Relaxed structures: Fm-3m Au(100) on P63/mmc CuAlO2(10-10)

4 cells of Au(100) on 1 of CuAlO2(10-10), with [011] along [1-210]; the film is strained by −2.5% and −2.9% in the plane and +4.2% along its normal. The learned potential PET-MAD placed the film on the substrate, for up to three pairs of terminations. DFT then relaxed up to 6 Å on each side of the interface, with the rest of the substrate held and the rest of the film rigid, and the same atoms of each slab alone.

The interface (Al16Au24Cu16O32), relaxed in r2SCAN+rVV10:
88
Lattice="2.8335 0 0 0 11.297 0 0 0 44.8" pbc="T T F"
Cu 0 2.819 6.536
O 0 0.961 6.565
O 2.831 4.678 6.566
Al 1.416 0.203 7.383
Al 1.415 5.437 7.382
O 2.831 6.596 8.092
O 2.833 10.343 8.095
Cu 2.831 8.469 8.193
O 1.417 0.965 9.071
Cu 1.416 2.822 9.068
O 1.416 4.679 9.071
Al 2.833 5.67 9.829
Al 2.833 11.273 9.83
O 1.416 6.624 10.642
Cu 1.418 8.472 10.634
O 1.417 10.319 10.643
O 0 0.956 11.475
Cu 0.001 2.824 11.471
O 2.833 4.691 11.474
Al 1.417 0 12.291
Al 1.417 5.649 12.291
O 0 6.611 13.109
Cu 0 8.473 13.109
O 0 10.334 13.109
O 1.417 0.963 13.927
Cu 1.417 2.824 13.927
O 1.417 4.686 13.927
Al 0 0 14.745
Al 0 5.649 14.745
O 1.417 6.611 15.563
Cu 1.417 8.473 15.563
O 1.417 10.334 15.563
O 0 0.963 16.381
Cu 0 2.824 16.381
O 0 4.686 16.381
Al 1.417 0 17.199
Al 1.417 5.649 17.199
O 0 6.611 18.017
Cu 0 8.473 18.017
O 0 10.334 18.017
O 1.417 0.963 18.835
Cu 1.417 2.824 18.835
O 1.417 4.686 18.835
Al 0 0 19.653
Al 0 5.649 19.653
O 1.417 6.606 20.471
Cu 1.417 8.473 20.468
O 1.417 10.339 20.471
O 0.001 0.978 21.303
Cu 0.001 2.824 21.295
O 0.001 4.67 21.302
Al 1.418 0.025 22.114
Al 1.418 5.623 22.114
O 0.002 6.614 22.88
Cu 0.002 8.473 22.864
O 0.002 10.331 22.88
O 1.419 0.951 23.829
O 1.42 4.697 23.828
Cu 1.422 2.824 24.026
Al 0.003 5.784 24.553
Al 0.003 11.16 24.554
O 1.42 6.636 25.311
O 1.419 10.308 25.31
Cu 1.414 8.472 25.416
Au 0.041 2.834 26.525
Au 2.77 0.269 27.563
Au 2.763 5.396 27.567
Au 2.812 8.479 27.673
Au 1.382 7.004 29.639
Au 1.383 9.959 29.636
Au 1.355 1.478 29.662
Au 1.349 4.186 29.665
Au 2.796 8.482 31.748
Au 2.776 2.832 31.779
Au 2.786 5.67 31.787
Au 2.788 11.292 31.785
Au 1.369 1.42 33.888
Au 1.369 4.244 33.888
Au 1.369 7.069 33.888
Au 1.369 9.893 33.888
Au 2.784 0.002 36.044
Au 2.784 2.826 36.044
Au 2.784 5.65 36.044
Au 2.784 8.475 36.044
Au 1.369 1.415 38.193
Au 1.369 4.24 38.193
Au 1.369 7.064 38.193
Au 1.369 9.888 38.193

The strained slab of Fm-3m Au(100) alone (Au24), relaxed in r2SCAN+rVV10:
24
Lattice="2.8335 0 0 0 11.297 0 0 0 24" pbc="T T F"
Au 2.8 0.012 6.744
Au 2.802 2.836 6.744
Au 2.792 5.661 6.744
Au 2.794 8.485 6.744
Au 1.382 1.423 8.842
Au 1.38 4.247 8.841
Au 1.374 7.072 8.842
Au 1.379 9.896 8.841
Au 2.795 0.011 10.962
Au 2.795 2.835 10.962
Au 2.792 5.659 10.962
Au 2.792 8.483 10.962
Au 1.375 1.421 13.067
Au 1.375 4.246 13.067
Au 1.375 7.07 13.067
Au 1.375 9.894 13.067
Au 2.79 0.003 15.223
Au 2.79 2.828 15.223
Au 2.79 5.652 15.223
Au 2.79 8.476 15.223
Au 1.375 1.417 17.372
Au 1.375 4.241 17.372
Au 1.375 7.065 17.372
Au 1.375 9.89 17.372
